Relaxed structures from a DFT study of interstitial H near the interface of amorphous Hf0.5Zr0.5O2 on amorphous SiO2

They can include metastable forms and reference structures, such as a clean host or a free molecule. Learned potentials proposed many of the starting structures, and made any amorphous part.

A periodic cell (HHf20O150Si35Zr20, charge -1), relaxed in r2SCAN:
226
Lattice="11 0 0 0 11 0 0 0 24.4819" pbc="T T T"
O 6.992 3.729 0.052
Hf 7.996 7.38 0.133
Si 7.945 2.41 0.178
Zr 3.259 10.81 0.239
O 0.667 8.755 0.465
O 1.149 3.297 0.571
O 6.985 1.306 0.948
Hf 4.275 7.646 0.92
O 9.262 2.838 1.064
Zr 10.582 4.699 1.178
O 6.2 8.011 1.211
O 1.57 0.295 1.289
Hf 10.761 10.376 1.317
O 9.016 8.775 1.378
O 8.665 5.919 1.536
Zr 7.252 10.136 1.485
O 3.967 0.925 1.884
O 3.371 9.296 1.942
O 9.022 0.205 2.009
Zr 2.206 2.158 2.1
O 0.627 5.96 2.321
O 4.202 3.408 2.527
O 3.432 6.751 2.515
Hf 5.668 1.994 2.737
O 0.201 1.585 2.98
O 7.379 3.061 3.012
O 0.219 9.154 2.969
O 5.852 10.848 2.956
Hf 9.262 1.964 3.127
O 9.814 4.184 3.238
Hf 7.878 5.038 3.269
Hf 1.681 7.704 3.312
O 7.537 9.151 3.306
Zr 9.348 8.294 3.42
O 1.627 3.587 3.455
Zr 3.736 10.511 3.555
Zr 3.993 5.093 3.713
O 5.968 5.538 3.679
O 2.558 1.071 3.965
O 8.229 0.663 4.4
Zr 0.382 5.07 4.396
O 8.387 6.688 4.389
O 10.97 7.196 4.493
O 2.743 8.832 4.582
O 5.355 1.739 4.676
O 2.215 6.056 4.665
Zr 6.742 10.134 4.904
Hf 1.157 2.082 5.04
O 10.036 2.435 5.229
O 9.266 9.142 5.332
O 4.742 10.199 5.255
O 3.893 3.925 5.382
O 7.659 4.462 5.483
O 6.213 8.191 5.531
O 0.326 0.246 5.637
O 4.504 6.332 5.675
O 1.291 3.955 5.887
Zr 6.568 6.244 5.853
Zr 9.259 0.425 6.135
O 10.202 5.388 6.104
Hf 4.182 8.419 6.221
Zr 9.872 7.407 6.329
Hf 4.496 2.256 6.419
O 2.459 1.689 6.675
Zr 9.097 3.71 6.665
Hf 2.798 5.222 6.669
O 7.367 10.705 6.756
O 8.125 6.82 7.197
O 0.546 8.148 7.211
Zr 0.986 10.192 7.171
O 8.455 1.896 7.255
O 2.908 9.77 7.364
O 4.944 0.623 7.594
O 5.98 2.958 7.645
O 3.24 7.069 7.573
O 9.95 10.394 7.811
O 5.171 8.82 7.944
O 3.492 3.758 8.007
O 0.1 3.084 8.147
O 1.295 5.588 8.065
O 5.928 5.817 8.166
Zr 6.834 1.043 8.33
Zr 1.906 2.288 8.633
O 8.884 4.321 8.593
O 1.093 0.425 8.738
Hf 1.707 7.492 8.883
Hf 4.097 10.406 9.041
Hf 7.914 6.122 9.147
Hf 5.214 4.066 9.323
Zr 10.919 4.701 9.354
O 9.916 6.599 9.367
Hf 4.968 7.438 9.376
O 3.459 1.362 9.599
O 3.24 8.574 9.695
O 6.139 10.515 9.672
O 8.502 1.156 9.754
O 6.99 7.719 9.814
O 0.502 8.957 9.79
Zr 10.244 10.797 9.827
O 3.911 5.843 10.036
O 6.066 2.27 10.128
O 6.965 4.679 10.297
O 1.489 3.65 10.438
O 1.21 6.317 10.54
Hf 8.077 2.939 10.69
O 9.161 9.319 10.84
O 10.988 1.101 11.04
O 9.911 3.782 11.03
O 4.11 3.7 11.086
Zr 10.534 7.685 11.136
Zr 7.122 9.412 11.101
O 5.166 8.374 11.3
O 3.978 10.645 11.328
Hf 4.269 1.723 11.51
Hf 2.725 5.144 11.521
O 8.863 6.636 11.805
Hf 0.362 2.718 12.063
Si 4.192 9.311 12.242
O 7.389 10.919 12.31
O 2.472 2.072 12.447
O 7.954 2.45 12.556
O 0.434 7.207 12.807
O 2.914 8.623 12.883
O 5.512 1.635 13.018
O 7.217 8.133 13.035
H 0.873 9.734 12.981
Si 7.067 1.233 13.185
O 3.519 5.883 13.165
O 0.939 4.326 13.321
Si 8.326 6.934 13.288
O 5.223 9.698 13.47
O 0.397 1.735 13.814
Si 1.977 1.468 13.923
O 7.671 5.682 14.07
Si 1.97 9.412 14.051
O 2.482 10.985 14.051
Si 6.161 8.634 14.226
O 9.399 7.633 14.277
Si 0.017 7.413 14.354
Si 4.331 6.028 14.55
O 5.397 7.272 14.588
O 7.475 0.942 14.72
O 9.618 4.093 14.655
Si 0.212 4.514 14.785
O 5.053 4.58 14.767
O 2.754 2.315 15.049
O 0.8 8.643 14.988
O 0.33 6.072 15.186
Si 8.296 4.787 15.285
O 7.093 9.366 15.329
O 3.123 9.117 15.379
Si 7.701 10.81 15.832
O 7.181 3.78 15.91
O 3.505 6.248 15.943
O 0.682 3.757 16.136
Si 5.564 3.815 16.106
O 4.979 2.321 16.34
O 9.257 10.823 16.31
Si 3.421 1.889 16.46
O 8.748 5.763 16.504
O 3.153 0.362 16.827
Si 3.339 9.756 16.808
O 0.374 1.268 17.022
O 6.909 0.178 17.185
Si 0.971 2.761 17.362
O 4.967 4.63 17.397
Si 4.226 6.083 17.389
O 4.846 9.617 17.385
Si 10.029 0.531 17.55
O 2.574 2.715 17.584
O 5.475 7.082 17.638
O 2.446 9.023 17.968
Si 8.924 5.731 18.101
Si 6.088 10.213 18.168
O 9.167 1.688 18.326
O 3.147 6.461 18.537
O 8.851 4.222 18.639
O 10.264 6.5 18.57
O 6.955 8.933 18.673
O 10.325 10.44 18.713
O 0.266 3.218 18.758
O 7.733 6.464 18.849
Si 6.467 7.406 18.863
Si 2.604 7.901 19.11
Si 9.708 2.978 19.152
O 5.802 0.089 19.502
O 1.197 7.66 19.814
Si 10.677 7.206 19.962
Si 9.789 10.135 20.211
O 5.813 7.107 20.313
O 3.599 8.433 20.306
O 9.817 8.528 20.368
O 8.287 10.672 20.474
Si 6.856 0.391 20.685
O 7.055 1.98 20.843
O 9.516 2.809 20.763
O 10.489 6.143 21.187
Si 4.598 7.575 21.255
O 10.754 10.902 21.282
Si 8.184 2.773 21.687
O 3.769 6.314 21.839
O 7.637 4.254 22.026
O 6.188 10.878 22.062
O 5.269 8.454 22.466
Si 0.334 0.362 22.712
O 0.916 1.898 22.691
Si 10.632 6.604 22.74
O 0.998 7.538 22.683
O 5.096 4.275 22.807
O 2.495 4.149 22.905
Si 3.768 5.185 23.011
O 1.643 10.319 23.011
O 8.407 2.03 23.133
Si 6.051 9.709 23.134
Si 6.612 4.641 23.229
O 9.376 7.457 23.232
Si 1.886 2.827 23.624
O 6.774 6.172 23.627
Si 1.52 8.727 23.609
O 10.752 5.387 23.818
O 7.45 9.348 23.873
O 10.37 0.095 23.952
O 3.097 8.674 24
O 3.036 1.833 24.203
O 3.846 5.968 24.418
O 5.226 10.279 24.432

A periodic cell (HHf20O150Si35Zr20, charge -1), relaxed in r2SCAN:
226
Lattice="11 0 0 0 11 0 0 0 24.4819" pbc="T T T"
Hf 7.99 7.398 0.123
Si 7.985 2.433 0.241
O 7.017 3.748 0.156
Zr 3.256 10.777 0.252
O 0.765 8.688 0.428
O 1.167 3.316 0.556
Hf 4.293 7.609 0.93
O 7.022 1.3 0.968
O 9.3 2.856 1.13
Zr 10.599 4.705 1.151
O 6.203 8.053 1.231
Hf 10.762 10.287 1.183
O 1.521 0.294 1.28
O 9.037 8.769 1.353
O 8.673 5.923 1.511
Zr 7.271 10.139 1.478
O 3.958 0.88 1.897
O 3.354 9.269 1.921
O 9.104 0.205 1.969
Zr 2.228 2.163 2.084
O 0.625 5.963 2.309
O 4.227 3.356 2.492
O 3.422 6.726 2.523
Hf 5.681 1.957 2.74
O 0.217 9.122 2.917
O 5.839 10.812 2.943
O 0.257 1.703 3.04
O 7.396 3.018 3.022
Hf 9.287 1.945 3.127
O 9.812 4.195 3.248
Hf 7.861 5.008 3.21
Hf 1.666 7.683 3.288
O 7.561 9.151 3.284
O 1.764 3.672 3.426
Zr 9.355 8.273 3.393
O 5.93 5.473 3.642
Zr 3.707 10.485 3.551
Zr 3.904 5.016 3.68
O 2.563 1.064 3.967
O 8.338 6.661 4.34
O 8.217 0.618 4.363
Zr 0.371 5.058 4.381
O 10.936 7.169 4.477
O 2.712 8.814 4.572
O 5.364 1.702 4.678
O 2.185 6.048 4.678
Zr 6.707 10.106 4.873
Hf 1.135 2.042 5.027
O 10.003 2.378 5.223
O 9.256 9.106 5.309
O 4.704 10.18 5.256
O 3.895 3.9 5.392
O 7.622 4.422 5.443
O 6.16 8.171 5.472
O 4.462 6.314 5.648
O 0.312 0.209 5.657
Zr 6.51 6.208 5.723
O 1.267 3.915 5.863
Zr 9.227 0.379 6.102
O 10.168 5.346 6.093
Hf 4.144 8.383 6.205
Zr 9.814 7.357 6.304
Hf 4.468 2.205 6.404
Zr 9.043 3.654 6.617
O 2.445 1.647 6.657
Hf 2.768 5.179 6.657
O 7.317 10.66 6.727
O 8.028 6.771 7.121
O 8.396 1.841 7.215
O 0.501 8.052 7.192
Zr 0.91 10.105 7.19
O 2.847 9.726 7.379
O 3.17 7.029 7.542
O 4.897 0.562 7.592
O 5.935 2.895 7.654
O 9.863 10.304 7.77
O 3.446 3.694 7.997
O 5.117 8.73 7.951
O 0.032 3.029 8.088
O 1.266 5.505 8.092
O 5.819 5.743 8.167
Zr 6.785 0.982 8.301
Zr 1.854 2.239 8.585
O 8.797 4.236 8.553
O 0.961 0.414 8.711
Hf 1.665 7.408 8.88
Hf 7.787 6.022 9.023
Hf 4.049 10.331 9.027
Hf 5.119 3.998 9.331
Zr 10.826 4.618 9.312
O 9.787 6.498 9.316
Hf 4.898 7.345 9.393
O 3.368 1.262 9.588
O 8.448 1.124 9.719
O 3.184 8.496 9.71
O 0.434 8.912 9.689
O 6.081 10.432 9.667
Zr 10.135 10.764 9.775
O 6.93 7.582 9.87
O 3.801 5.763 10.01
O 5.976 2.195 10.13
O 6.887 4.613 10.278
O 1.405 3.529 10.378
O 1.092 6.253 10.577
Hf 7.971 2.886 10.689
O 9.061 9.249 10.728
O 9.839 3.672 10.983
Zr 10.418 7.649 11.017
O 10.906 0.908 11.136
O 4.006 3.616 11.105
Zr 7.05 9.337 11.1
O 5.095 8.264 11.349
O 3.901 10.548 11.342
Hf 4.199 1.639 11.495
Hf 2.597 5.039 11.538
Hf 0.282 2.607 11.992
O 8.987 6.581 12.012
O 7.383 10.893 12.218
Si 4.183 9.256 12.274
O 2.382 1.855 12.435
O 7.853 2.418 12.557
O 0.376 7.872 12.697
O 5.447 1.52 12.993
O 1.048 4.316 13.077
O 3.469 5.878 13.096
O 7.282 8.151 13.079
O 2.944 8.661 13.115
Si 7.016 1.151 13.164
Si 8.414 7.002 13.445
O 5.263 9.689 13.438
O 0.319 1.861 13.847
Si 1.852 1.395 13.941
O 1.993 10.823 14.086
Si 6.171 8.614 14.237
O 7.725 5.816 14.286
Si 0.087 7.584 14.258
O 9.675 4.144 14.351
O 9.479 7.753 14.416
Si 0.27 4.534 14.55
Si 4.311 6 14.463
O 5.348 7.262 14.48
Si 2.342 9.325 14.487
O 7.434 0.801 14.669
O 5.049 4.567 14.68
O 0.469 6.118 14.767
O 2.797 2.146 14.988
O 1.022 8.614 15.063
Si 8.426 4.7 15.253
O 7.021 9.296 15.41
O 3.464 9.303 15.649
O 7.219 3.759 15.809
O 3.475 6.266 15.844
Si 7.781 10.727 15.827
O 0.724 3.855 15.934
Si 5.612 3.87 16.043
O 9.322 10.619 16.238
O 4.955 2.419 16.359
Si 3.396 1.99 16.485
O 9.138 5.384 16.526
H 9.087 1.858 16.585
O 3.109 0.499 17.001
O 0.385 1.424 17.072
Si 3.426 9.939 17.141
O 6.999 0.199 17.17
Si 0.915 2.938 17.272
O 5.104 4.807 17.288
Si 4.218 6.176 17.293
Si 9.842 0.831 17.407
O 2.541 2.946 17.468
O 5.3 7.353 17.566
O 4.839 9.886 17.838
Si 8.94 5.688 18.095
O 2.439 9.043 18.052
O 7.578 6.474 18.299
Si 6.267 10.367 18.315
O 3.114 6.429 18.45
O 10.199 10.546 18.529
O 0.242 3.557 18.626
O 10.16 6.618 18.58
Si 6.443 7.487 18.711
O 7.03 8.993 18.726
O 9.344 1.729 18.821
O 8.795 4.341 18.951
Si 2.62 7.84 19.125
Si 9.82 3.148 19.336
O 6.086 0.317 19.593
O 1.234 7.547 19.824
Si 10.667 7.277 19.954
Si 9.904 10.277 20.071
O 5.9 7.067 20.191
O 3.649 8.347 20.291
O 9.951 8.666 20.335
O 8.451 10.72 20.657
Si 7.097 0.554 20.814
O 7.32 2.138 20.95
O 9.788 3.101 20.989
O 10.978 10.985 21.116
O 10.416 6.207 21.167
Si 4.73 7.553 21.198
Si 8.412 2.944 21.816
O 3.947 6.297 21.861
O 6.32 0.043 22.145
O 7.772 4.381 22.197
O 5.404 8.541 22.32
Si 0.434 0.334 22.61
O 1.026 7.504 22.643
O 1.007 1.87 22.698
Si 10.628 6.612 22.717
O 2.563 4.133 22.892
O 5.163 4.218 22.855
Si 3.845 5.157 23.02
O 1.733 10.279 22.982
Si 6.101 9.786 23.097
O 8.549 2.122 23.232
Si 6.644 4.655 23.323
O 9.385 7.465 23.25
Si 1.937 2.826 23.629
Si 1.603 8.675 23.556
O 6.69 6.198 23.718
O 10.757 5.386 23.792
O 10.424 10.989 23.807
O 7.463 9.376 23.894
O 3.177 8.61 23.959
O 3.062 1.843 24.277
O 3.866 5.923 24.439
O 5.215 10.304 24.38

A periodic cell (HHf20O150Si35Zr20, net moment 1 μB), relaxed in r2SCAN:
226
Lattice="11 0 0 0 11 0 0 0 24.4819" pbc="T T T"
O 5.219 10.216 -0.001
O 6.91 3.738 0.136
Hf 7.987 7.372 0.144
Si 7.866 2.416 0.235
Zr 3.254 10.83 0.172
O 1.14 3.285 0.54
O 0.631 8.799 0.459
Hf 4.273 7.676 0.881
O 6.915 1.3 0.988
O 9.219 2.837 1.06
O 1.599 0.294 1.232
Zr 10.584 4.678 1.162
O 6.202 8.021 1.233
Hf 10.761 10.44 1.343
O 8.995 8.761 1.377
O 8.68 5.902 1.508
Zr 7.22 10.105 1.49
O 3.966 0.916 1.833
O 3.315 9.265 1.924
O 8.972 0.198 1.984
Zr 2.208 2.147 2.042
O 0.64 5.942 2.288
O 4.184 3.399 2.498
O 3.449 6.754 2.476
Hf 5.646 1.978 2.705
O 0.159 1.479 2.876
O 5.803 10.81 2.94
O 7.358 3.051 2.999
O 0.215 9.158 2.953
Hf 9.239 1.944 3.1
O 9.812 4.166 3.216
Hf 7.887 5.018 3.225
Hf 1.681 7.697 3.253
O 7.536 9.159 3.32
O 1.549 3.524 3.4
Zr 9.346 8.29 3.393
Zr 3.709 10.485 3.509
O 5.987 5.557 3.625
Zr 4.027 5.11 3.655
O 2.544 1.058 3.895
O 8.198 0.649 4.378
Zr 0.394 5.046 4.361
O 8.389 6.676 4.356
O 10.977 7.17 4.449
O 2.231 6.024 4.61
O 2.719 8.805 4.567
O 5.391 1.689 4.656
Zr 6.688 10.152 4.876
Hf 1.157 2.051 4.983
O 10.035 2.393 5.16
O 4.686 10.199 5.24
O 3.936 3.902 5.317
O 9.306 9.129 5.307
O 7.65 4.446 5.434
O 6.19 8.198 5.483
O 0.324 0.218 5.574
O 4.511 6.319 5.603
O 1.333 3.922 5.832
Zr 6.583 6.245 5.784
Zr 9.26 0.366 6.078
O 10.205 5.344 6.069
Hf 4.18 8.396 6.17
Zr 9.893 7.38 6.273
Hf 4.521 2.235 6.365
O 2.49 1.628 6.578
Zr 9.085 3.653 6.585
Hf 2.84 5.195 6.591
O 7.363 10.663 6.732
O 8.132 6.84 7.129
Zr 0.986 10.168 7.101
O 8.476 1.839 7.218
O 0.564 8.127 7.159
O 2.89 9.704 7.392
O 3.29 7.034 7.531
O 4.949 0.6 7.579
O 6.018 2.916 7.603
O 9.957 10.328 7.758
O 3.525 3.706 7.925
O 5.186 8.804 7.9
O 0.095 3.038 7.994
O 1.314 5.587 7.966
O 5.976 5.785 8.061
Zr 6.853 0.997 8.283
Zr 1.925 2.25 8.516
O 8.889 4.279 8.51
O 1.056 0.415 8.664
Hf 1.749 7.493 8.793
Hf 7.9 6.062 9.025
Hf 4.109 10.375 9.005
Zr 10.949 4.646 9.188
Hf 5.228 4.024 9.259
O 9.906 6.536 9.292
Hf 5.012 7.423 9.324
O 3.431 1.31 9.569
O 6.165 10.452 9.648
O 8.524 1.109 9.73
O 3.281 8.518 9.702
O 7.017 7.641 9.83
O 0.513 8.926 9.752
Zr 10.253 10.747 9.761
O 4.032 5.773 9.877
O 6.065 2.224 10.094
O 1.525 3.563 10.196
O 6.977 4.633 10.224
O 1.259 6.307 10.433
Hf 8.068 2.897 10.642
O 9.18 9.258 10.796
O 9.942 3.709 10.917
Zr 10.524 7.589 11.004
O 0.059 0.943 11.066
O 4.095 3.669 11.071
Zr 7.153 9.375 11.065
O 5.171 8.314 11.339
O 4.018 10.61 11.3
Hf 2.819 5.212 11.434
Hf 4.259 1.696 11.469
Hf 0.424 2.683 11.834
O 8.928 6.566 11.852
Si 4.228 9.307 12.233
O 7.395 10.868 12.317
O 2.483 1.817 12.484
O 7.936 2.422 12.51
O 1.371 4.413 12.642
O 0.486 7.316 12.715
O 5.5 1.588 12.982
O 7.29 8.128 13.042
O 2.863 8.832 12.971
O 3.603 6.037 13.084
Si 7.06 1.207 13.154
Si 8.382 6.914 13.311
O 5.231 9.678 13.489
H 1.417 4.424 13.627
O 0.325 2.082 13.747
Si 1.794 1.454 13.936
O 7.723 5.683 14.13
Si 6.237 8.65 14.216
O 1.751 10.879 14.169
Si 0.079 7.348 14.264
O 9.477 7.612 14.289
Si 2.209 9.362 14.371
Si 4.365 6.096 14.504
O 5.473 7.295 14.602
O 7.448 0.97 14.711
O 4.991 4.61 14.741
O 0.929 8.55 14.905
O 9.555 4.017 14.958
O 2.615 2.181 15.112
O 0.363 6.008 15.121
Si 0.103 4.412 15.297
O 7.142 9.398 15.326
Si 8.229 4.826 15.419
O 3.312 9.277 15.546
Si 7.699 10.861 15.84
O 3.52 6.379 15.888
O 7.079 3.856 16.014
Si 5.464 3.866 16.109
O 4.896 2.365 16.303
O 9.248 10.939 16.34
Si 3.359 1.93 16.522
O 8.692 5.827 16.607
O 0.406 3.99 16.823
O 3.192 0.425 17.009
Si 3.39 9.847 17.046
O 6.869 0.174 17.188
O 0.369 1.321 17.154
O 4.809 4.661 17.374
Si 4.212 6.173 17.356
Si 9.993 0.581 17.634
O 5.546 7.054 17.615
O 4.85 9.57 17.61
Si 0.956 2.753 17.709
O 2.564 2.784 17.652
O 2.368 9.104 18.047
Si 8.948 5.751 18.196
Si 6.171 10.19 18.243
O 9.153 1.722 18.452
O 3.144 6.582 18.498
O 10.237 6.632 18.582
O 9.067 4.249 18.723
O 7.061 8.896 18.657
O 10.245 10.426 18.74
Si 6.499 7.386 18.877
O 7.705 6.364 18.979
O 0.359 2.971 19.195
Si 2.575 7.957 19.175
Si 9.739 2.949 19.355
O 5.838 0.061 19.552
O 1.183 7.681 19.872
Si 10.656 7.251 20.012
O 5.77 7.175 20.296
Si 9.754 10.156 20.265
O 3.566 8.489 20.36
O 9.801 8.557 20.456
O 8.26 10.692 20.567
Si 6.83 0.409 20.767
O 6.974 2.005 20.889
O 9.434 2.814 20.93
O 10.473 6.137 21.185
Si 4.574 7.6 21.273
O 10.737 10.951 21.28
Si 8.072 2.786 21.784
O 3.753 6.316 21.807
O 7.561 4.274 22.118
O 6.123 10.894 22.119
O 5.261 8.439 22.496
Si 0.314 0.392 22.717
O 0.897 1.921 22.659
Si 10.614 6.587 22.745
O 0.963 7.544 22.695
O 2.441 4.179 22.865
O 5.029 4.275 22.858
Si 3.71 5.208 23.001
O 1.614 10.336 22.987
O 8.268 1.997 23.194
O 9.335 7.412 23.22
Si 6.043 9.693 23.164
Si 6.528 4.655 23.316
Si 1.871 2.843 23.583
Si 1.482 8.75 23.606
O 6.68 6.187 23.705
O 10.751 5.363 23.805
O 7.454 9.344 23.865
O 10.361 0.142 23.966
O 3.069 8.702 23.967
O 3.037 1.851 24.141
O 3.764 6.01 24.394

A periodic cell (HHf20O150Si35Zr20, charge +1), relaxed in r2SCAN:
226
Lattice="11 0 0 0 11 0 0 0 24.4819" pbc="T T T"
Hf 7.979 7.347 0.129
Si 7.899 2.374 0.226
O 6.958 3.706 0.152
Zr 3.224 10.802 0.183
O 0.6 8.734 0.414
O 1.125 3.257 0.541
Hf 4.269 7.659 0.86
O 6.941 1.264 0.99
O 9.252 2.787 1.056
O 1.549 0.273 1.237
Zr 10.588 4.674 1.153
O 6.198 8.009 1.23
Hf 10.737 10.359 1.283
O 8.983 8.734 1.38
O 8.681 5.865 1.478
Zr 7.218 10.082 1.491
O 3.948 0.893 1.833
O 3.284 9.237 1.926
O 9.004 0.165 2.003
Zr 2.198 2.13 2.045
O 0.645 5.938 2.285
O 4.211 3.38 2.486
O 3.456 6.734 2.463
Hf 5.661 1.961 2.694
O 0.226 9.138 2.933
O 5.79 10.798 2.94
O 0.196 1.537 2.958
O 7.373 3.035 2.993
Hf 9.255 1.931 3.098
O 9.822 4.161 3.213
Hf 7.892 5.006 3.205
Hf 1.698 7.69 3.243
O 7.537 9.173 3.337
O 1.611 3.553 3.394
Zr 9.351 8.31 3.415
Zr 3.697 10.469 3.511
Zr 4.028 5.09 3.627
O 5.99 5.548 3.614
O 2.556 1.05 3.908
O 8.387 6.68 4.332
O 8.207 0.65 4.392
Zr 0.409 5.043 4.351
O 10.987 7.169 4.454
O 2.243 6.025 4.609
O 2.744 8.788 4.569
O 5.438 1.688 4.663
Zr 6.676 10.185 4.879
Hf 1.153 2.05 4.973
O 10.027 2.394 5.179
O 3.98 3.915 5.327
O 9.322 9.137 5.337
O 4.668 10.235 5.265
O 7.643 4.454 5.428
O 6.184 8.23 5.491
O 4.516 6.35 5.59
O 0.33 0.234 5.655
O 1.368 3.914 5.822
Zr 6.589 6.266 5.751
Zr 9.254 0.381 6.101
O 10.215 5.333 6.064
Hf 4.186 8.421 6.173
Zr 9.92 7.376 6.274
Hf 4.554 2.242 6.354
O 2.523 1.618 6.574
Zr 9.075 3.662 6.572
Hf 2.87 5.219 6.566
O 7.347 10.693 6.746
O 8.142 6.854 7.107
O 8.48 1.855 7.247
O 0.556 8.177 7.167
Zr 0.94 10.217 7.221
O 2.842 9.693 7.49
O 4.94 0.632 7.63
O 6.035 2.925 7.63
O 3.356 7.04 7.563
O 3.543 3.738 7.934
O 1.319 5.646 7.906
O 5.188 8.867 7.905
O 9.925 10.401 7.851
O 0.112 3.07 7.955
O 6.005 5.81 8.053
Zr 6.863 1.005 8.301
Zr 1.956 2.281 8.456
O 8.921 4.317 8.508
O 1.021 0.501 8.789
Hf 1.794 7.558 8.754
Hf 7.908 6.084 9.001
Zr 10.975 4.689 9.117
Hf 4.119 10.411 9.056
O 9.931 6.588 9.25
Hf 5.239 4.042 9.268
Hf 5.054 7.477 9.31
O 3.41 1.348 9.621
O 0.535 8.99 9.747
O 6.192 10.463 9.671
O 8.524 1.16 9.772
O 7.039 7.666 9.847
O 3.32 8.531 9.754
O 4.13 5.802 9.879
Zr 10.248 10.834 9.857
O 1.492 3.524 10.139
O 6.033 2.259 10.163
O 6.996 4.652 10.217
O 1.328 6.341 10.363
Hf 8.077 2.938 10.679
O 9.206 9.299 10.84
O 9.966 3.78 10.943
Zr 10.54 7.618 10.941
O 4.041 3.743 11.133
Zr 7.159 9.391 11.096
O 10.921 1.016 11.312
O 5.186 8.368 11.406
O 4.085 10.677 11.358
Hf 4.241 1.77 11.508
Hf 2.943 5.427 11.464
Hf 0.513 2.804 11.739
O 8.944 6.583 11.811
Si 4.247 9.376 12.311
O 7.345 10.885 12.356
O 7.905 2.449 12.533
O 1.532 4.472 12.545
O 2.384 1.794 12.58
O 0.571 7.216 12.61
O 5.47 1.631 13.033
O 2.806 9.043 12.999
O 3.669 6.237 13.137
O 7.35 8.119 13.103
Si 7.03 1.236 13.186
Si 8.408 6.861 13.286
H 1.32 4.953 13.367
O 5.238 9.648 13.601
Si 1.762 1.461 14.049
O 0.511 2.637 14.074
O 7.699 5.631 14.071
Si 0.175 7.074 14.148
O 1.279 10.914 14.144
O 9.592 7.369 14.287
Si 6.308 8.658 14.287
Si 2.013 9.449 14.37
O 0.443 5.471 14.618
Si 4.384 6.187 14.585
O 7.46 1.008 14.735
O 9.37 3.787 14.811
O 4.913 4.655 14.793
O 5.562 7.312 14.767
O 1.012 8.263 14.871
Si 10.946 3.934 15.037
O 2.736 1.866 15.227
O 7.269 9.426 15.335
Si 8.201 4.775 15.36
O 3.077 9.655 15.55
Si 7.807 10.896 15.837
O 3.458 6.468 15.914
O 7.026 3.938 16.067
Si 5.416 3.929 16.164
O 9.383 10.994 16.251
O 4.925 2.409 16.404
O 0.392 3.738 16.545
O 8.901 5.708 16.481
Si 3.426 1.903 16.692
Si 3.44 9.937 17.085
O 7.084 0.186 17.249
O 0.489 1.214 17.258
O 5.004 9.681 17.256
O 3.284 0.497 17.425
O 4.763 4.74 17.409
Si 4.042 6.191 17.421
Si 10.042 0.546 17.635
O 2.562 2.895 17.637
Si 0.965 2.724 17.68
O 5.229 7.202 17.817
Si 8.918 5.735 18.101
O 2.551 9.04 18.067
Si 6.214 10.2 18.166
O 9.216 1.737 18.383
O 2.889 6.445 18.525
O 7.534 6.3 18.633
O 10.137 6.663 18.585
O 7.014 8.873 18.65
O 9.002 4.264 18.715
O 10.17 10.364 18.724
Si 6.415 7.386 18.887
O 0.333 3.102 19.111
Si 2.54 7.894 19.209
Si 9.719 2.975 19.314
O 5.784 0.035 19.478
O 1.087 7.822 19.839
Si 10.593 7.274 20.009
Si 9.686 10.134 20.26
O 5.905 7.143 20.396
O 3.597 8.334 20.368
O 9.692 8.538 20.48
O 8.201 10.696 20.531
Si 6.752 0.373 20.727
O 6.911 1.965 20.894
O 9.392 2.777 20.876
O 10.467 6.131 21.158
O 10.694 10.933 21.248
Si 4.627 7.501 21.312
Si 8.04 2.739 21.759
O 3.817 6.198 21.799
O 7.536 4.228 22.107
O 6.045 10.802 22.057
O 5.233 8.359 22.565
Si 0.282 0.358 22.689
O 0.866 1.888 22.654
Si 10.618 6.556 22.728
O 0.975 7.505 22.655
O 2.435 4.13 22.869
O 5.029 4.184 22.942
Si 3.719 5.134 23.027
O 1.581 10.302 22.96
O 8.268 1.96 23.174
O 9.343 7.38 23.22
Si 6.015 9.653 23.164
Si 6.535 4.604 23.335
Si 1.844 2.802 23.583
Si 1.471 8.716 23.571
O 6.679 6.142 23.707
O 10.763 5.331 23.783
O 10.321 0.091 23.929
O 7.44 9.33 23.856
O 3.047 8.688 23.965
O 3.006 1.808 24.143
O 3.75 5.986 24.392
O 5.197 10.2 24.476
